Relaxed structures: amorphous SiO2/HfO2 with an oxide layer of 50% Al and 50% Be

Each slab has the added oxide between SiO2 below and HfO2 above. Learned potentials melted, quenched and relaxed it. DFT then relaxed only its middle, for up to 12 steps.

A slab (Al4Be4Hf24O106Si24), relaxed in r2SCAN:
162
Lattice="10.5 0 0 0 10.5 0 0 0 28" pbc="T T F"
O 10.209 9.089 5.325
O 7.659 10.104 5.316
O 9.969 1.146 5.413
O 5.818 1.536 5.43
O 5.078 9.391 5.39
O 4.571 6.675 5.507
O 2.568 8.235 5.526
O 1.618 2.688 5.676
Si 9.177 10.267 5.846
Si 6.171 0 5.892
O 4.926 4.071 5.877
O 2.42 5.132 5.917
Si 4.148 8.184 5.98
Si 1.2 8.951 6.04
O 7.561 3.459 6.065
O 1.77 10.483 6.052
Si 0.911 1.338 6.182
Si 6.017 2.934 6.27
Si 4.015 5.354 6.295
Si 1.333 4.062 6.511
O 10.188 4.301 6.517
Si 8.727 3.839 7.154
O 0.701 8.116 7.344
O 6.209 0.022 7.522
O 9.097 10.41 7.486
O 4.386 8.223 7.603
O 0.667 1.459 7.782
O 5.759 2.565 7.84
O 4.184 5.686 7.904
O 1.819 3.884 8.032
O 8.077 5.046 8.016
O 8.884 2.545 8.128
Si 9.695 1.157 8.372
Si 5.887 1.155 8.631
Si 4.749 7.035 8.663
O 1.649 6.301 8.915
O 6.361 6.863 8.873
Si 0.97 7.788 8.879
O 2.08 8.917 9.286
Si 1.881 4.769 9.423
Si 7.37 5.617 9.361
O 4.564 0.836 9.538
O 7.019 1.44 9.71
O 9.759 0.865 9.953
O 7.154 4.115 9.963
O 4.116 7.457 10.041
O 10.413 7.83 10.142
O 0.621 4.413 10.393
O 3.225 4.532 10.361
Si 2.985 8.463 10.551
Si 6.817 2.75 10.664
O 7.906 6.353 10.735
Si 4.167 0.668 11.134
O 5.314 3.02 11.224
O 5.458 5.672 11.212
Si 9.071 0.93 11.4
O 3.525 9.707 11.352
Si 4.437 4.428 11.453
O 6.267 8.273 11.49
O 2.097 7.598 11.551
O 3.001 1.659 11.663
O 7.956 2.171 11.707
Si 6.631 6.688 11.718
Si 0.487 7.681 11.72
O 8.17 10.128 11.661
O 5.617 0.387 11.931
Si 0.259 4.634 11.986
Si 6.682 9.684 12.163
O 9.243 4.24 12.333
O 0.22 6.218 12.357
O 10.184 1.377 12.513
Al 1.54 1.878 12.649
O 0.076 8.94 12.671
O 1.208 3.595 12.815
O 4.112 4.499 13.043
O 6.799 6.426 13.307
Hf 8.582 2.967 13.615
O 6.974 9.261 13.717
O 1.934 0.713 13.992
O 6.67 3.386 14.018
Al 1.084 9.555 14.033
O 2.113 8.207 14.252
O 7.902 1.191 14.549
Al 6.53 7.682 14.495
O 5.096 1 14.847
Hf 5.104 4.45 14.752
Be 6.443 1.824 14.96
O 4.927 7.867 14.996
Hf 8.528 9.868 15.064
O 9.303 3.665 15.321
Hf 3.354 1.127 15.536
O 10.483 9.78 15.453
O 7.85 7.967 15.641
O 3.878 3.154 15.725
Hf 3.16 7.653 15.721
O 3.933 5.689 16.018
O 6.426 5.549 16.139
O 1.311 2.877 16.242
O 2.886 9.702 16.308
O 6.492 2.727 16.383
Be 10.329 3.114 16.384
O 1.508 6.206 16.428
Hf 7.901 4.226 16.806
Hf 2.459 4.394 16.852
O 8.356 10.193 16.957
O 8.998 5.89 17.233
Al 8.078 7.44 17.299
O 4.036 1.053 17.629
O 9.437 3.187 17.685
O 4.009 7.782 17.825
Hf 5.218 6.114 17.873
Be 7.959 0.649 18.044
Hf 5.29 2.589 18.011
Hf 0.325 6.444 18.001
Hf 10.388 9.884 17.979
O 9.488 8.105 18.086
O 4.084 4.308 18.17
Hf 3.289 9.697 18.239
O 6.699 7.466 18.35
O 1.57 0.438 18.462
O 6.679 4.359 18.489
O 1.303 4.676 18.506
O 1.447 8.219 18.468
O 6.645 1.135 18.56
O 9.302 0.895 18.786
Be 9.686 2.356 18.902
O 0.078 2.669 20.136
O 5.329 2.671 20.14
O 0.083 6.172 20.139
O 5.332 6.169 20.14
O 0.081 9.673 20.139
O 5.332 9.672 20.141
O 2.607 2.671 20.338
O 7.857 2.67 20.336
O 2.611 6.169 20.337
O 7.86 6.17 20.334
O 2.61 9.671 20.337
O 7.859 9.67 20.343
Hf 1.496 0.919 20.622
Hf 6.746 0.92 20.626
Hf 1.496 4.42 20.623
Hf 6.746 4.42 20.623
Hf 1.498 7.92 20.623
Hf 6.747 7.92 20.625
Hf 4.082 2.67 21.728
Hf 9.333 2.669 21.724
Hf 4.084 6.168 21.727
Hf 9.333 6.169 21.724
Hf 4.084 9.67 21.726
Hf 9.336 9.669 21.727
O 0.132 0.921 22.096
O 2.938 0.92 22.149
O 5.38 0.922 22.098
O 0.129 4.42 22.094
O 5.379 4.419 22.097
O 8.188 4.42 22.147
O 0.131 7.921 22.095
O 2.94 7.921 22.148
O 5.38 7.918 22.097
O 8.19 0.922 22.151
O 2.937 4.42 22.152
O 8.189 7.917 22.151

A slab (Al4Be4Hf24O106Si24), relaxed in r2SCAN:
162
Lattice="10.5 0 0 0 10.5 0 0 0 28" pbc="T T F"
O 7.376 3.233 5.062
O 6.539 0.26 5.47
Si 7.037 1.801 5.848
O 9.09 5.178 5.963
O 6.461 5.6 6.016
Si 7.638 4.477 6.103
O 8.537 1.467 6.375
O 10.352 9.984 6.432
O 4.227 7.091 6.476
O 6.605 8.215 6.535
O 5.668 2.308 6.587
O 0.634 2.072 6.656
O 10.481 7.232 6.691
Si 6.073 9.755 6.687
Si 5.798 6.813 6.846
O 4.453 9.65 6.824
Si 9.944 0.983 6.962
O 2.06 8.692 6.957
O 3.15 3.108 7.053
O 0.946 4.693 7.064
Si 10.15 5.696 7.088
Si 0.469 8.68 7.208
Si 3.575 8.362 7.294
Si 1.544 3.213 7.393
O 7.687 3.846 7.601
Si 4.573 2.698 7.713
O 6.627 10.364 8.103
O 5.784 6.479 8.453
O 9.738 0.863 8.562
O 5.279 3.87 8.628
O 9.519 5.755 8.581
O 4.537 1.378 8.669
O 0.088 8.867 8.79
O 3.736 7.984 8.883
O 1.504 2.949 8.981
Si 6.876 3.673 8.986
Si 5.978 0.838 9.235
O 6.964 2.118 9.46
Si 0.121 10.324 9.529
O 1.669 0.42 9.611
Si 4.562 6.753 9.55
O 3.776 5.363 9.929
O 7.64 4.604 10.054
Si 9.058 5.433 10.141
Si 1.786 1.95 10.157
O 5.785 0.131 10.643
O 3.159 2.599 10.729
Si 3.436 4.2 11.024
O 8.822 6.764 11.002
O 4.862 7.448 10.971
O 10.132 4.629 11.074
O 10.164 10.256 11.109
O 0.523 2.138 11.159
O 7.44 8.743 11.351
O 2.144 4.756 11.779
Si 6.503 9.909 11.889
O 4.661 3.995 12.078
O 2.793 9.019 12.133
Si 0.066 0.946 12.166
Si 7.9 7.403 12.17
Si 4.178 8.255 12.202
Si 0.636 4.775 12.352
O 6.779 6.357 12.658
O 5.319 9.275 12.775
O 7.23 0.437 12.893
O 1.571 0.939 13.045
O 0.452 6.128 13.162
O 9.566 1.269 13.332
O 4.116 7.164 13.431
Be 2.285 9.683 13.436
O 0.563 3.529 13.466
O 8.549 7.946 13.542
Si 4.571 3.408 13.589
Al 5.566 6.175 13.844
Be 6.418 1.222 13.922
O 5.019 1.833 13.87
Si 1.53 2.363 13.996
Be 8.447 0.551 14.143
O 3.032 3.056 14.085
O 1.034 8.995 14.118
O 5.312 4.539 14.423
Al 0.944 7.242 14.352
O 3.42 9.767 14.725
O 7.224 1.201 15.163
Al 3.917 8.021 15.171
Al 8.736 8.285 15.193
O 9.296 10.011 15.157
O 2.434 6.903 15.271
Be 0.347 9.729 15.259
O 5.589 7.148 15.365
Hf 3.665 1.173 15.519
O 1.59 1.695 15.49
O 10.174 7.275 15.617
O 4.792 2.5 16.569
O 7.901 7.823 16.695
O 4.779 0.018 16.84
O 0.687 9.99 16.779
O 0.997 4.97 16.979
Hf 6.46 1.332 17.127
O 4.548 5.242 17.087
O 8.04 5.314 17.085
Hf 2.71 6.173 17.146
O 3.847 7.96 17.093
Hf 9.668 0.911 17.168
O 8.242 2.457 17.172
Hf 6.288 6.429 17.167
O 7.938 10.399 17.259
Hf 9.883 6.342 17.411
O 1.31 7.297 18.006
O 10.467 2.27 18.301
O 2.838 2.628 18.403
Hf 4.512 3.687 18.43
Hf 4.537 9.311 18.453
Hf 1.203 3.7 18.598
Hf 7.945 3.882 18.551
O 6.115 7.864 18.555
Hf 7.871 8.954 18.565
Hf 0.9 9.111 18.585
O 6.249 2.634 18.703
O 9.56 7.823 18.725
O 9.767 4.942 19.018
O 6.305 5.14 18.973
O 2.818 5.153 19.023
O 2.707 9.993 19.001
O 6.214 10.4 19.028
O 9.739 10.352 18.989
O 1.003 3.899 20.676
O 4.497 3.9 20.675
O 7.999 3.904 20.67
O 0.997 9.15 20.673
O 4.505 9.151 20.671
O 7.996 9.152 20.674
O 0.998 1.175 20.873
O 4.502 1.175 20.867
O 8 1.18 20.858
O 1.002 6.425 20.869
O 4.5 6.427 20.865
O 7.999 6.428 20.866
Hf 2.749 0.062 21.156
Hf 6.252 0.06 21.156
Hf 9.747 0.062 21.157
Hf 2.75 5.31 21.161
Hf 6.248 5.312 21.156
Hf 9.749 5.313 21.156
Hf 0.999 2.648 22.261
Hf 4.501 2.645 22.258
Hf 7.999 2.646 22.253
Hf 1 7.896 22.256
Hf 4.501 7.896 22.256
Hf 7.999 7.897 22.257
O 2.749 3.938 22.635
O 6.248 3.937 22.626
O 9.748 3.94 22.628
O 2.75 9.189 22.625
O 6.249 9.188 22.632
O 9.744 9.19 22.629
O 2.751 1.497 22.684
O 6.254 1.495 22.681
O 9.745 1.498 22.684
O 2.751 6.748 22.684
O 6.248 6.746 22.683
O 9.749 6.748 22.682

A slab (Al4Be4Hf24O106Si24), relaxed in r2SCAN:
162
Lattice="10.5 0 0 0 10.5 0 0 0 28" pbc="T T F"
O 6.931 1.698 5.171
O 6.355 4.455 5.401
O 7.755 9.486 5.395
O 8.863 3.273 5.52
O 6.727 7.056 5.67
Si 7.271 3.165 5.815
O 9.401 7.14 5.758
Si 6.895 0.259 5.973
O 0.881 2.665 6.008
O 5.298 10.439 5.975
O 4.234 6.1 6.085
Si 8.002 7.991 6.057
Si 5.842 5.8 6.216
O 1.516 6.285 6.224
O 3.029 1.208 6.593
O 3.01 3.944 6.615
Si 10.006 3.238 6.657
Si 2.876 5.554 6.809
Si 10.464 6.344 6.764
Si 2.219 2.569 6.927
O 10.113 4.796 7.103
Si 4.367 0.51 7.178
O 7.133 3.147 7.428
O 7.339 0.576 7.531
O 8.03 8.326 7.642
O 6.109 5.636 7.803
O 9.803 2.257 7.976
O 5.075 1.674 8.081
O 4.183 9.731 8.14
O 10.271 7.116 8.188
Si 6.678 1.872 8.298
O 2.779 5.827 8.409
O 1.797 2.549 8.507
Si 4.566 5.991 8.758
Si 8.895 7.682 8.846
O 4.61 7.548 8.96
Si 0.437 1.908 9.087
O 0.621 0.361 9.455
Si 3.828 8.867 9.456
O 2.202 8.818 9.739
O 8.145 6.633 9.819
O 9.71 8.773 9.793
O 6.817 2.258 9.856
O 4.595 5.283 10.173
Si 0.68 9.399 10.157
O 0.151 2.752 10.382
O 10.171 5.271 10.814
O 4.729 9.216 10.783
Si 8.601 5.671 11.075
Si 6.552 3.124 11.226
O 2.275 4.253 11.226
O 7.532 4.43 11.167
Si 0.627 4.008 11.254
Si 3.855 4.654 11.476
O 4.982 3.464 11.661
O 0.684 9.384 11.79
Si 5.303 8.783 12.254
O 7.016 2.093 12.379
O 8.554 6.503 12.478
O 0.069 3.507 12.646
O 6.194 7.454 12.609
O 3.841 5.732 12.714
O 6.242 10.002 12.743
O 3.899 8.425 13.026
Si 6.364 1 13.372
O 4.794 1.354 13.641
Si 7.41 6.902 13.589
Si 3.398 6.997 13.645
O 2.065 0.525 13.656
O 1.755 7.24 13.658
Hf 1.015 9.338 13.669
Al 0.181 3.804 14.257
Si 3.424 0.965 14.427
O 1.74 4.63 14.533
O 7.126 5.589 14.523
O 9.796 10.089 14.472
O 7.354 1.007 14.653
O 7.842 8.026 14.693
O 9.882 5.205 14.926
Al 0.908 6.249 14.998
Al 9.033 1.052 15.124
O 10.244 2.412 15.205
O 3.738 6.941 15.223
O 0.04 7.878 15.246
Be 9.145 8.727 15.182
O 3.225 2.366 15.303
O 3.722 10.127 15.286
Be 2.422 3.668 15.438
Al 8.311 5.097 15.704
Be 4.968 10.231 16.077
O 1.416 6.268 16.775
O 5.514 8.969 16.77
O 9.151 1.059 16.9
O 1.975 3.689 16.938
O 8.865 8.955 16.905
O 5.106 0.957 16.961
O 8.258 3.803 16.973
O 8.675 6.36 16.975
Hf 3.772 7.742 17.091
O 5.498 6.469 17.216
O 1.923 8.764 17.161
O 1.817 1.17 17.274
Hf 0.191 2.41 17.329
Hf 7.137 7.788 17.338
Hf 3.72 2.468 17.448
O 5.521 3.434 17.416
Hf 0.12 7.864 17.384
Be 6.991 2.982 18
Hf 1.794 5.183 18.492
O 0.029 4.051 18.553
Hf 5.326 5.064 18.643
Hf 8.748 5.118 18.65
Hf 1.998 10.246 18.629
Hf 5.476 10.46 18.648
Hf 8.867 10.491 18.561
O 3.817 9.263 18.671
O 3.52 4.052 18.824
O 3.425 6.585 18.8
O 7.151 9.304 18.758
O 0.099 9.365 18.797
O 7.118 1.458 18.885
O 0.076 6.588 19.013
O 3.667 1.293 19.097
O 10.425 1.417 19.079
O 7.227 6.671 19.059
O 7.095 4.098 19.159
O 1.841 0.244 20.704
O 5.344 0.245 20.703
O 8.839 0.239 20.701
O 1.836 5.493 20.701
O 5.342 5.496 20.698
O 8.845 5.489 20.699
O 1.842 2.77 20.892
O 5.341 2.771 20.889
O 8.841 2.765 20.895
O 1.842 8.02 20.893
O 5.341 8.021 20.89
O 8.843 8.016 20.892
Hf 0.092 1.651 21.184
Hf 3.591 1.654 21.184
Hf 7.09 1.652 21.185
Hf 0.091 6.899 21.185
Hf 3.59 6.905 21.182
Hf 7.09 6.903 21.18
Hf 1.841 4.237 22.283
Hf 5.342 4.238 22.28
Hf 8.842 4.236 22.284
Hf 1.842 9.487 22.285
Hf 5.342 9.488 22.284
Hf 8.841 9.485 22.284
O 0.089 0.277 22.655
O 3.592 0.279 22.655
O 7.092 0.279 22.659
O 0.093 3.086 22.71
O 3.592 3.088 22.71
O 7.088 3.089 22.71
O 0.089 5.527 22.66
O 3.59 5.529 22.651
O 7.091 5.53 22.651
O 0.092 8.336 22.712
O 3.593 8.337 22.711
O 7.09 8.337 22.707

A slab (Al4Be4Hf24O106Si24), relaxed in r2SCAN:
162
Lattice="10.5 0 0 0 10.5 0 0 0 28" pbc="T T F"
O 0.493 5.216 5.065
O 2.573 7.153 5.253
O 10.473 7.84 5.508
O 10.097 2.412 5.668
Si 1.056 6.641 5.69
O 5.292 7.533 5.772
O 3.752 9.564 5.805
O 7.954 8.522 5.918
Si 0.107 3.94 6.057
O 7.368 5.939 6.133
Si 3.743 7.962 6.105
O 5.491 1.182 6.271
Si 6.806 7.455 6.388
O 10.063 10.273 6.395
O 2.925 1.389 6.544
Si 9.496 8.738 6.46
Si 4.159 0.345 6.697
O 8.011 1.134 6.805
Si 9.605 1.288 6.777
O 1.523 3.655 6.761
O 6.892 3.44 6.925
O 9.396 4.462 6.995
Si 6.64 1.864 7.202
Si 7.82 4.749 7.158
O 1.114 6.364 7.282
Si 2.595 2.684 7.434
O 3.295 7.754 7.669
O 3.906 3.559 7.754
O 6.683 7.696 8
O 9.544 8.254 8.021
O 5.128 5.672 8.222
O 4.412 10.347 8.233
O 10.08 1.79 8.271
Si 2.109 6.927 8.414
O 7.615 5.301 8.676
O 6.284 1.548 8.768
O 2.072 2.208 8.871
Si 4.027 4.717 8.875
Si 6.416 6.373 8.884
O 0.87 10.195 8.918
O 2.726 5.607 9.191
Si 0.764 1.274 9.266
Si 0.041 8.804 9.255
Si 5.117 0.667 9.422
O 1.272 7.752 9.471
O 4.046 1.653 10.176
O 4.706 4.171 10.309
O 6.075 6.615 10.434
O 5.787 10.304 10.605
O 9.815 8.912 10.653
O 0.443 1.421 10.854
Si 4.368 2.829 11.244
Be 5.072 5.96 11.283
Be 0.05 8.86 11.957
Si 5.459 0.363 12.088
O 5.498 2.026 12.144
O 3.246 3.419 12.232
Si 0.321 1.673 12.449
O 4.086 5.914 12.368
O 1.47 9.303 12.378
O 3.969 10.328 12.416
O 10.386 3.229 12.588
O 9.327 5.803 12.798
O 1.503 5.297 12.91
Si 3.081 4.866 13.034
O 1.851 1.339 13.116
O 6.496 10.24 13.126
Si 2.507 10.256 13.055
O 9.667 8.44 13.2
Si 0.012 4.729 13.254
O 9.925 0.689 13.368
Si 8.773 7.119 13.638
O 7.187 7.668 13.632
Si 6.786 9.15 14.287
Al 9.705 9.792 14.425
O 3.469 4.627 14.593
O 2.757 10.217 14.678
Be 2.221 1.439 14.76
O 10.391 4.456 14.828
O 8.094 9.62 15.107
O 9.134 6.827 15.156
O 3.731 1.875 15.312
O 5.547 9.322 15.398
O 1.029 1.999 15.639
Al 10.029 3.027 15.689
O 0.23 9.016 15.718
Al 4.146 0.144 15.792
Al 3.87 3.543 15.841
O 8.482 2.253 15.913
Be 10.066 7.622 15.954
O 5.254 3.72 17.026
O 2.77 0.155 17.184
O 5.289 0.523 17.201
O 2.683 3.819 17.203
Hf 7.058 2.136 17.267
O 0.077 3.719 17.359
O 0.045 7.104 17.352
O 2.506 7.264 17.356
O 7.823 7.386 17.399
O 7.787 0.241 17.497
O 7.786 4.077 17.485
O 5.322 7.278 17.466
O 0.214 0.334 17.643
Hf 1.375 9.066 17.556
Hf 6.664 9.077 17.558
Hf 1.408 1.974 17.696
Hf 1.476 5.524 17.73
Hf 6.736 5.724 17.814
Hf 4.121 0.332 18.896
Hf 4.164 3.717 18.891
Hf 3.943 7.332 18.881
Hf 9.26 7.374 18.949
Hf 9.217 0.311 18.953
O 2.942 2.034 19.04
O 8.204 2.126 18.994
Hf 9.255 3.875 18.954
O 2.94 5.488 19.11
O 2.932 9.095 19.086
O 8.155 9.051 19.194
O 5.469 2.123 19.328
O 5.465 5.432 19.341
O 0.25 5.507 19.341
O 8.162 5.679 19.293
O 0.234 8.935 19.3
O 5.489 9.18 19.257
O 0.216 2.169 19.392
O 4.334 0.319 21.024
O 9.585 0.316 21.02
O 4.334 3.823 21.026
O 9.586 3.817 21.016
O 4.333 7.319 21.027
O 9.583 7.316 21.017
O 1.614 0.316 21.224
O 6.864 0.315 21.21
O 1.615 3.814 21.22
O 6.864 3.815 21.211
O 1.614 7.317 21.222
O 6.861 7.313 21.218
Hf 0.501 2.065 21.505
Hf 5.749 2.065 21.502
Hf 0.502 5.565 21.502
Hf 5.747 5.563 21.509
Hf 0.5 9.065 21.505
Hf 5.749 9.065 21.504
Hf 3.088 0.315 22.612
Hf 8.335 0.313 22.602
Hf 3.087 3.815 22.613
Hf 8.337 3.813 22.601
Hf 3.087 7.316 22.614
Hf 8.338 7.312 22.603
O 1.942 2.066 23.037
O 4.384 2.069 22.978
O 7.191 2.063 23.025
O 9.632 2.068 22.976
O 1.941 5.566 23.033
O 4.384 5.566 22.988
O 7.192 5.561 23.031
O 9.633 5.563 22.973
O 1.943 9.066 23.036
O 4.386 9.068 22.982
O 7.192 9.066 23.026
O 9.633 9.062 22.976

A slab (Al4Be4Hf24O106Si24), relaxed in r2SCAN:
162
Lattice="10.5 0 0 0 10.5 0 0 0 28" pbc="T T F"
O 1.396 0.926 5.221
O 4.021 1.155 5.262
O 2.792 8.955 5.267
O 6.609 2.054 5.416
O 0.823 3.657 5.526
Si 2.76 0.124 5.681
O 9.337 1.757 5.668
O 4.261 6.503 5.718
O 4.731 3.863 5.791
Si 0.438 2.083 5.911
Si 5.057 2.26 5.949
O 1.676 6.366 6.115
Si 2.963 7.455 6.098
O 9.622 5.495 6.327
Si 7.914 2.068 6.421
Si 0.707 5.04 6.465
Si 5.08 5.308 6.516
O 6.716 5.609 6.528
O 8.079 3.522 7.125
Si 8.201 5.135 7.097
O 2.84 0.066 7.3
O 0.707 1.94 7.493
O 7.493 1.018 7.612
O 5.08 1.998 7.561
O 3.342 8.028 7.575
O 5.368 9.921 7.875
O 1.086 4.467 7.977
O 4.499 5.243 8.045
Si 3.788 9.513 8.068
Si 6.01 0.874 8.291
O 8.447 5.785 8.555
Si 0.792 3.009 8.696
O 6.132 7.054 9.032
O 8.381 8.415 9.014
Si 4.948 6.006 9.429
Si 7.704 6.981 9.352
O 9.885 2.769 9.596
O 3.617 9.435 9.703
O 9.63 0.014 9.787
O 6.131 1.182 9.842
O 1.881 2.854 9.885
O 3.835 6.861 10.243
O 10.328 5.57 10.29
Si 9.005 9.123 10.343
O 5.602 4.9 10.402
Be 9.582 4.247 10.522
Si 9.665 1.391 10.598
O 8.145 4.142 10.933
O 8.044 6.743 10.928
Si 3.882 8.362 10.921
O 10.141 8.181 11.039
Si 6.661 1.503 11.325
Si 9.678 6.629 11.273
O 8.291 1.556 11.391
O 7.841 9.389 11.432
O 0.514 1.341 11.512
Si 1.451 2.681 11.457
Si 6.689 4.352 11.461
O 5.349 8.492 11.65
O 6.1 2.887 11.921
O 0.267 3.768 11.913
O 2.772 8.582 12.075
O 6.026 0.424 12.308
O 2.69 2.846 12.419
Si 6.509 9.369 12.374
O 9.877 6.093 12.805
O 6.605 5.163 12.867
Si 10.488 4.67 13.274
Si 2.68 8.792 13.703
Al 2.787 3.826 13.842
O 6.848 9.114 13.923
O 4.205 4.848 14.094
O 1.391 4.858 14.054
O 3.598 10.088 14.125
Si 5.836 4.842 14.219
O 1.211 9.294 14.179
O 9.536 3.826 14.273
O 3.218 7.456 14.413
Be 6.843 2.129 14.606
O 8.242 1.458 14.71
O 5.914 1 14.965
O 6.36 3.531 15.059
Al 7.557 10.276 15.059
O 2.775 2.633 15.156
O 5.982 6.13 15.203
O 9.162 9.435 15.287
Hf 4.055 0.963 15.364
Al 0.295 10.084 15.383
Al 4.098 6.414 15.464
O 9.045 6.162 15.585
Hf 9.417 2.655 15.879
Be 10.419 5.434 15.944
Be 7.456 6.161 15.983
O 0.215 1.2 16.161
Hf 9.549 7.869 16.585
O 0.38 4.029 16.652
O 3.647 5.115 16.73
O 0.668 6.567 16.686
O 4.315 7.48 16.899
O 7.459 7.533 16.927
O 7.155 10.144 16.852
O 0.618 9.317 16.987
O 4.291 10.3 16.986
Hf 2.376 3.507 17.065
O 7.373 4.993 17.091
O 4.295 2.487 17.152
O 8.001 2.34 17.378
Hf 6.136 3.412 17.49
Hf 5.78 8.659 17.478
O 2.113 1.791 18.147
Hf 0.801 0.219 18.399
Hf 7.526 0.685 18.557
Hf 4.057 0.925 18.637
Hf 3.969 6.211 18.573
O 9.451 7.343 18.557
Hf 0.646 6.019 18.651
Hf 7.715 6.164 18.683
O 5.939 1.934 18.875
O 2.292 4.549 18.901
O 2.292 7.112 18.935
O 5.845 7.246 18.93
O 5.71 4.646 19.008
O 9.352 10.378 18.975
O 9.344 4.862 19.121
O 5.829 9.942 19.08
O 2.478 10.002 19.124
O 0.591 0.624 20.721
O 4.101 0.624 20.723
O 7.591 0.625 20.724
O 0.596 5.875 20.721
O 4.099 5.873 20.722
O 7.593 5.875 20.722
O 0.596 3.344 20.91
O 4.098 3.343 20.912
O 7.6 3.345 20.914
O 0.592 8.596 20.924
O 4.095 8.595 20.921
O 7.59 8.594 20.923
Hf 2.347 4.458 21.199
Hf 5.848 4.461 21.199
Hf 9.347 4.459 21.2
Hf 2.343 9.706 21.205
Hf 5.843 9.711 21.21
Hf 9.34 9.708 21.207
Hf 0.594 1.872 22.304
Hf 4.096 1.872 22.306
Hf 7.595 1.873 22.308
Hf 0.592 7.118 22.31
Hf 4.094 7.119 22.31
Hf 7.59 7.119 22.311
O 2.344 0.573 22.677
O 5.844 0.576 22.687
O 9.341 0.573 22.68
O 2.344 3.014 22.724
O 5.846 3.019 22.725
O 9.348 3.017 22.73
O 2.343 5.819 22.677
O 5.844 5.821 22.681
O 9.344 5.821 22.679
O 2.343 8.262 22.733
O 5.841 8.266 22.739
O 9.339 8.263 22.735

A slab (Al4Be4Hf24O106Si24), relaxed in r2SCAN:
162
Lattice="10.5 0 0 0 10.5 0 0 0 28" pbc="T T F"
O 1.267 0.123 5.208
O 0.49 7.967 5.312
O 6.557 0.323 5.402
O 2.345 2.781 5.38
O 9.202 10.196 5.449
O 3.813 0.568 5.52
O 9.549 5.747 5.7
Si 2.338 1.19 5.837
O 5.148 8.707 5.809
Si 0.176 9.542 5.78
O 1.743 5.409 5.865
O 7.135 4.186 6.026
O 4.388 4.452 6.093
Si 0.481 6.482 6.098
O 7.004 6.656 6.121
Si 5.132 10.328 6.065
Si 2.765 4.144 6.235
Si 7.849 10.387 6.333
Si 8.097 5.47 6.401
Si 6.256 7.944 6.74
Si 5.749 4.013 6.916
O 7.51 8.94 7.004
O 1.971 1.234 7.421
O 0.181 9.492 7.394
O 5.652 2.505 7.47
O 7.8 0.941 7.594
O 5.297 0.058 7.691
O 0.517 6.892 7.672
O 2.685 3.723 7.805
O 8.501 5.274 7.977
O 5.387 7.601 8.07
Si 6.307 1.23 8.242
O 5.978 4.854 8.307
Si 0.326 8.301 8.462
Si 2.272 2.344 8.55
Si 7.373 5.036 9.139
O 1.653 8.481 9.339
O 3.51 1.858 9.437
O 9.518 8.134 9.414
Si 5.004 8.386 9.474
O 1.064 2.65 9.613
O 4.156 9.795 9.61
O 6.014 1.245 9.823
O 7.465 6.4 9.966
Si 4.472 0.783 10.146
O 7.655 3.816 10.202
O 6.411 8.771 10.164
O 3.942 7.475 10.291
Si 8.88 7.059 10.474
Si 2.438 8.018 10.69
O 9.9 5.863 10.784
Si 0.813 2.717 11.213
Be 0.821 5.713 11.205
O 1.784 6.795 11.46
O 9.736 2.867 11.552
O 2.324 9.354 11.625
O 4.111 0.85 11.717
Si 8.24 3.561 11.707
Si 7.024 8.898 11.654
O 1.334 4.207 11.837
O 8.343 7.899 11.773
O 1.522 1.426 11.928
O 7.629 10.361 11.894
Si 2.688 0.279 12.26
O 8.035 4.947 12.607
O 7.539 2.503 12.684
O 5.859 8.578 12.715
Hf 7.972 0.789 13.549
Al 1.181 4.406 13.582
O 2.896 10.455 13.825
Be 5.784 7.691 13.879
Si 7.333 5.358 14.002
O 0.575 5.88 14.142
O 9.068 9.426 14.121
O 5.743 5.007 14.211
O 7.268 7.024 14.162
Be 8.552 7.982 14.272
O 1.138 2.955 14.363
O 6.34 0.578 14.474
O 4.572 7.282 14.836
O 1.036 8.365 14.986
O 8.122 4.676 15.245
Si 0.366 6.915 15.342
Al 10.249 10.067 15.311
O 9.096 1.065 15.448
O 3.705 1.994 15.422
Si 4.835 5.746 15.37
Hf 2.839 9.305 15.416
Al 1.975 2.048 15.528
O 9.274 7.311 15.569
O 3.516 4.892 15.698
O 1.3 0.399 15.779
Hf 5.23 1.068 15.951
O 4.608 9.701 16.343
O 5.886 5.804 16.74
O 0.901 6.292 16.745
O 6.695 2.439 16.932
O 9.758 9.551 16.958
O 1.822 3.033 17.051
Hf 7.89 4.345 17.149
O 7.2 9.729 17.171
Hf 8.423 0.965 17.347
Al 2.849 4.551 17.334
O 2.238 8.991 17.328
Hf 8.414 7.983 17.469
O 9.287 3.027 17.681
O 8.915 5.915 17.878
O 3.261 6.233 17.901
O 4.68 0.963 18.124
Be 2.926 7.784 18.187
O 4.248 4.059 18.408
Hf 0.707 9.65 18.532
Hf 5.609 9.651 18.477
Hf 0.614 2.503 18.596
Hf 5.154 6.137 18.628
O 9.879 0.817 18.671
Hf 5.594 2.616 18.718
Hf 0.307 6.247 18.651
O 4.391 8.099 18.765
O 6.889 7.776 18.894
O 9.757 8.063 18.881
O 6.806 4.395 18.988
O 1.359 4.466 19.037
O 1.774 0.882 19.107
O 7.026 0.937 19.126
O 1.668 7.768 19.201
O 0.492 2.634 20.735
O 5.738 2.639 20.741
O 0.483 6.137 20.739
O 5.735 6.133 20.726
O 0.485 9.628 20.741
O 5.738 9.629 20.734
O 3.016 2.632 20.934
O 8.265 2.636 20.929
O 3.01 6.133 20.927
O 8.263 6.136 20.938
O 3.013 9.631 20.929
O 8.264 9.637 20.942
Hf 1.901 0.882 21.22
Hf 7.152 0.886 21.224
Hf 1.9 4.382 21.218
Hf 7.149 4.386 21.219
Hf 1.895 7.883 21.223
Hf 7.151 7.885 21.219
Hf 4.484 2.633 22.323
Hf 9.736 2.635 22.318
Hf 4.486 6.132 22.31
Hf 9.734 6.134 22.326
Hf 4.484 9.63 22.316
Hf 9.736 9.634 22.328
O 0.529 0.884 22.691
O 3.338 0.881 22.747
O 5.777 0.882 22.692
O 0.529 4.386 22.691
O 3.338 4.384 22.744
O 5.778 4.389 22.691
O 8.587 4.383 22.748
O 0.528 7.885 22.701
O 3.337 7.882 22.743
O 5.777 7.879 22.687
O 8.589 0.891 22.752
O 8.586 7.886 22.753
